Relaxed crystal structures

K2La(NO3)5·2H2O (Fdd2), relaxed in r2SCAN:
{"group": "Fdd2", "cell": {"a": 11.288, "b": 21.345, "c": 12.321}, "sites": [["K", "16b", 0.0571, 0.1022, 0], ["La", "8a", 0, 0, 0.5161], ["N", "8a", 0, 0, 0.7706], ["N", "16b", 0.0131, 0.2403, 0.3271], ["N", "16b", 0.0582, 0.0749, 0.3066], ["H", "16b", 0.0336, 0.3528, 0.9743], ["H", "16b", 0.0672, 0.1417, 0.5559], ["O", "8a", 0, 0, 0.8707], ["O", "16b", 0.0101, 0.3761, 0.0386], ["O", "16b", 0.0265, 0.2111, 0.7804], ["O", "16b", 0.0417, 0.4546, 0.2175], ["O", "16b", 0.0468, 0.4385, 0.8354], ["O", "16b", 0.0634, 0.2995, 0.8581], ["O", "16b", 0.078, 0.1028, 0.2211], ["O", "16b", 0.1092, 0.3088, 0.619], ["O", "16b", 0.119, 0.2322, 0.3416]]}

KAl11O17 (P63/mmc), relaxed in r2SCAN:
{"group": "P6_3/mmc", "cell": {"a": 5.595, "c": 22.741}, "sites": [["K", "2d", "2/3", "1/3", 0.25], ["Al", "12k", 0.8326, 0.6652, 0.1059], ["Al", "4f", "1/3", "2/3", 0.0248], ["Al", "4f", "1/3", "2/3", 0.1752], ["Al", "2a", 0, 0, 0], ["O", "12k", 0.157, 0.314, 0.0494], ["O", "12k", 0.5023, 0.0046, 0.1446], ["O", "4f", "2/3", "1/3", 0.055], ["O", "4e", 0, 0, 0.1405], ["O", "2c", "1/3", "2/3", 0.25]]}

K3B6O10Br (R3m), relaxed in r2SCAN:
{"group": "R3m", "cell": {"a": 10.114, "c": 8.86}, "sites": [["K", "9b", 0.3612, 0.1806, 0.633], ["Br", "3a", 0, 0, 0.5203], ["B", "9b", 0.1744, 0.0872, -0.0311], ["B", "9b", 0.15, 0.3, 0.8534], ["O", "3a", 0, 0, -0.0379], ["O", "9b", 0.2224, 0.1112, 0.1257], ["O", "18c", 0.2338, 0.2331, 0.8902]]}

KBe2(BO3)F2 (R32), relaxed in r2SCAN:
{"group": "R32", "cell": {"a": 4.426, "c": 18.522}, "sites": [["K", "3a", 0, 0, 0], ["B", "3b", 0, 0, 0.5], ["Be", "6c", 0, 0, 0.1976], ["F", "6c", 0, 0, 0.2798], ["O", "9e", 0.3094, 0, 0.5]]}

KMg12O10F5 (P4/mmm), relaxed in r2SCAN:
{"group": "P4/mmm", "cell": {"a": 4.147, "c": 16.66}, "sites": [["K", "1c", 0.5, 0.5, 0], ["F", "1a", 0, 0, 0], ["Mg", "2g", 0, 0, 0.1158], ["F", "4i", 0, 0.5, 0.1165], ["O", "2g", 0, 0, 0.2373], ["O", "2h", 0.5, 0.5, 0.25], ["Mg", "4i", 0, 0.5, 0.2448], ["Mg", "2g", 0, 0, 0.3735], ["Mg", "2h", 0.5, 0.5, 0.3722], ["O", "4i", 0, 0.5, 0.3727], ["O", "1b", 0, 0, 0.5], ["O", "1d", 0.5, 0.5, 0.5], ["Mg", "2e", 0, 0.5, 0.5]]}

KLiMg11O10F4 (P-3m1), relaxed in r2SCAN:
{"group": "P-3m1", "cell": {"a": 5.954, "c": 18.224}, "sites": [["O", "1a", 0, 0, 0], ["O", "3e", 0.5, 0, 0], ["Mg", "2d", "1/3", "2/3", 0.0669], ["Mg", "6i", 0.8333, 0.1667, 0.0665], ["O", "2d", "2/3", "1/3", 0.1333], ["O", "6i", 0.167, 0.833, 0.1331], ["Mg", "2c", 0, 0, 0.1987], ["Mg", "6i", 0.5015, 0.4985, 0.2001], ["O", "2d", "1/3", "2/3", 0.2673], ["O", "6i", 0.8358, 0.1642, 0.2661], ["Li", "2d", "2/3", "1/3", 0.3218], ["Mg", "6i", 0.1656, 0.8344, 0.3296], ["F", "2c", 0, 0, 0.3902], ["F", "6i", 0.4925, 0.5075, 0.3922], ["K", "2d", "2/3", "1/3", 0.4944]]}

KH4B5C2O8 (Pma2), relaxed in r2SCAN:
{"group": "Pma2", "cell": {"a": 4.919, "b": 20.059, "c": 4.832}, "sites": [["K", "2c", 0.75, 0.1846, 0.5015], ["B", "2c", 0.25, 0.1864, 0.0021], ["O", "4d", 0.4918, 0.2282, 0.0021], ["B", "4d", 0.4963, 0.296, -0.0007], ["O", "2c", 0.25, 0.3309, -0.0024], ["O", "2c", 0.75, 0.3276, -0.0021], ["O", "2c", 0.25, 0.1442, 0.2461], ["O", "2c", 0.25, 0.1442, 0.7581], ["B", "2c", 0.25, 0.0766, 0.2487], ["B", "2c", 0.25, 0.0766, 0.7554], ["O", "2c", 0.25, 0.0411, 0.0021], ["O", "2c", 0.25, 0.0439, 0.5021], ["C", "2b", 0, 0.5, 0.3489], ["H", "4d", 0.0002, 0.4564, 0.212], ["C", "2c", 0.25, 0.5001, 0.5243], ["H", "2c", 0.25, 0.4566, 0.6619], ["H", "2c", 0.25, 0.5437, 0.6614]]}

Cs2KB6O10Br (Cm), relaxed in r2SCAN:
{"group": "Cm", "cell": {"a": 8.716, "b": 10.221, "c": 6.626, "beta": 106.8}, "sites": [["K", "2a", 0.5104, 0, 0.0248], ["Cs", "4b", 0.761, 0.2884, 0.4795], ["Br", "2a", 0.5862, 0, 0.5567], ["B", "2a", 0.9072, 0, 0.164], ["B", "4b", 0.0713, 0.1312, 0.9328], ["B", "4b", 0.8361, 0.2281, 0.029], ["B", "2a", 0.01, 0, 0.5966], ["O", "2a", 0.032, 0, 0.0319], ["O", "2a", -0.0015, 0, 0.386], ["O", "4b", 0.2434, 0.1607, 0.009], ["O", "4b", 0.8022, 0.1142, 0.113], ["O", "4b", 0.0274, 0.1153, 0.7041], ["O", "4b", 0.978, 0.2382, 0.9799]]}

CsK2B6O10Br (Cm), relaxed in PBE0:
{"group": "Cm", "cell": {"a": 8.338, "b": 10.198, "c": 6.673, "beta": 105.4}, "sites": [["Cs", "2a", 0.455, 0, 0.0215], ["K", "4b", 0.7446, 0.2629, 0.4796], ["Br", "2a", 0.533, 0, 0.5462], ["B", "2a", 0.9293, 0, 0.1932], ["B", "4b", 0.0265, 0.1335, 0.9035], ["B", "4b", 0.7868, 0.2072, 0.0271], ["B", "2a", 0.0425, 0, 0.5916], ["O", "2a", 0.0071, 0, 0.006], ["O", "2a", 0.0564, 0, 0.3908], ["O", "4b", 0.1683, 0.202, 0.0381], ["O", "4b", 0.824, 0.1153, 0.1807], ["O", "4b", 0.0446, 0.1154, 0.695], ["O", "4b", 0.8764, 0.2123, 0.8844]]}

Cs9K3B24O40Br4 (R3m), relaxed in PBE0:
{"group": "R3m", "cell": {"a": 20.746, "c": 9.346}, "sites": [["K", "9b", 0.0894, 0.9106, 0.6786], ["Cs", "9b", 0.591, 0.409, 0.6701], ["Cs", "18c", 0.5933, 0.907, 0.6763], ["Br", "3a", 0, 0, 0.5857], ["Br", "9b", 0.4951, 0.5049, 0.5701], ["B", "9b", 0.0441, 0.9559, 0.0077], ["B", "9b", 0.5447, 0.4553, 0.0136], ["B", "18c", 0.544, 0.9577, 0.0137], ["B", "9b", 0.9282, 0.0718, 0.8863], ["B", "9b", 0.4292, 0.5708, 0.886], ["B", "18c", 0.429, 0.075, 0.8938], ["O", "3a", 0, 0, 0.0236], ["O", "9b", 0.5008, 0.4992, 0.0237], ["O", "9b", 0.062, 0.938, 0.1491], ["O", "9b", 0.5604, 0.4396, 0.1564], ["O", "18c", 0.5573, 0.9375, 0.157], ["O", "18c", 0.8876, 0.8881, 0.9262], ["O", "18c", 0.3888, 0.89, 0.9299], ["O", "18c", 0.8843, 0.3856, 0.9354], ["O", "18c", 0.3888, 0.386, 0.9378]]}

CsK5B12O20Br2 (Pm), relaxed in PBE0:
{"group": "Pm", "cell": {"a": 8.343, "b": 10.204, "c": 6.621, "beta": 106.21}, "sites": [["Cs", "1a", 0.4704, 0, 0.026], ["K", "1b", 0.977, 0.5, 0.0293], ["K", "2c", 0.7531, 0.2666, 0.4857], ["K", "2c", 0.2535, 0.7659, 0.486], ["Br", "1a", 0.5503, 0, 0.5538], ["Br", "1b", 0.0367, 0.5, 0.5473], ["B", "1a", 0.9288, 0, 0.19], ["B", "1b", 0.424, 0.5, 0.1902], ["B", "2c", 0.0365, 0.1329, 0.9093], ["B", "2c", 0.5374, 0.6316, 0.9121], ["B", "2c", 0.8014, 0.2156, 0.0347], ["B", "2c", 0.2976, 0.7131, 0.0326], ["B", "1a", 0.0436, 0, 0.5918], ["B", "1b", 0.5425, 0.5, 0.5934], ["O", "1a", 0.0046, 0, 0.0033], ["O", "1b", 0.5042, 0.5, 0.0062], ["O", "1a", 0.058, 0, 0.39], ["O", "1b", 0.5524, 0.5, 0.3899], ["O", "2c", 0.1889, 0.1886, 0.0445], ["O", "2c", 0.6912, 0.6869, 0.047], ["O", "2c", 0.8237, 0.1158, 0.1766], ["O", "2c", 0.3162, 0.614, 0.1744], ["O", "2c", 0.0454, 0.1156, 0.695], ["O", "2c", 0.5461, 0.6154, 0.6974], ["O", "2c", 0.8982, 0.2232, 0.9008], ["O", "2c", 0.3967, 0.7195, 0.9015]]}

Cs3K9B24O40Br4 (Cm), relaxed in r2SCAN:
{"group": "Cm", "cell": {"a": 13.285, "b": 20.427, "c": 9.068, "beta": 118.63}, "sites": [["K", "2a", 0.2185, 0, 0.465], ["Cs", "2a", 0.7172, 0, 0.4617], ["Cs", "4b", 0.4654, 0.25, 0.9602], ["K", "4b", 0.1339, 0.1323, 0.7508], ["K", "4b", 0.6321, 0.1322, 0.7481], ["K", "4b", 0.3839, 0.3823, 0.2491], ["K", "4b", 0.3823, 0.1176, 0.2494], ["Br", "2a", 0.0042, 0, 0.5352], ["Br", "2a", 0.4805, 0, 0.5389], ["Br", "4b", 0.2438, 0.25, 0.0474], ["B", "2a", 0.3674, 0, 0.9291], ["B", "2a", 0.8679, 0, 0.9334], ["B", "4b", 0.6186, 0.2505, 0.4327], ["B", "4b", 0.0613, 0.0662, 0.0314], ["B", "4b", 0.5614, 0.0666, 0.0301], ["B", "4b", 0.3112, 0.3166, 0.5291], ["B", "4b", 0.3121, 0.183, 0.5314], ["B", "4b", 0.38, 0.1045, 0.7904], ["B", "4b", 0.8788, 0.1046, 0.7922], ["B", "4b", 0.6306, 0.3563, 0.2952], ["B", "4b", 0.629, 0.146, 0.2906], ["B", "2a", 0.2255, 0, 0.045], ["B", "2a", 0.7267, 0, 0.0487], ["B", "4b", 0.4765, 0.2502, 0.5469], ["O", "2a", 0.9993, 0, 0.0052], ["O", "2a", 0.5001, 0, 0.0073], ["O", "4b", 0.2504, 0.2498, 0.5065], ["O", "2a", 0.3337, 0, 0.0601], ["O", "2a", 0.8354, 0, 0.0654], ["O", "4b", 0.5854, 0.2506, 0.5645], ["O", "4b", 0.0665, 0.0966, 0.1803], ["O", "4b", 0.5636, 0.0996, 0.1746], ["O", "4b", 0.3135, 0.3498, 0.6736], ["O", "4b", 0.3165, 0.1524, 0.6788], ["O", "4b", 0.3204, 0.0572, 0.822], ["O", "4b", 0.8201, 0.0577, 0.8273], ["O", "4b", 0.5719, 0.3084, 0.3271], ["O", "4b", 0.5709, 0.1928, 0.3272], ["O", "4b", 0.1743, 0.0578, 0.0458], ["O", "4b", 0.6755, 0.0579, 0.0492], ["O", "4b", 0.4252, 0.308, 0.5481], ["O", "4b", 0.4252, 0.1922, 0.5461], ["O", "4b", 0.9952, 0.1078, 0.8835], ["O", "4b", 0.4964, 0.1069, 0.8806], ["O", "4b", 0.2455, 0.3569, 0.3792], ["O", "4b", 0.2469, 0.1403, 0.3863]]}
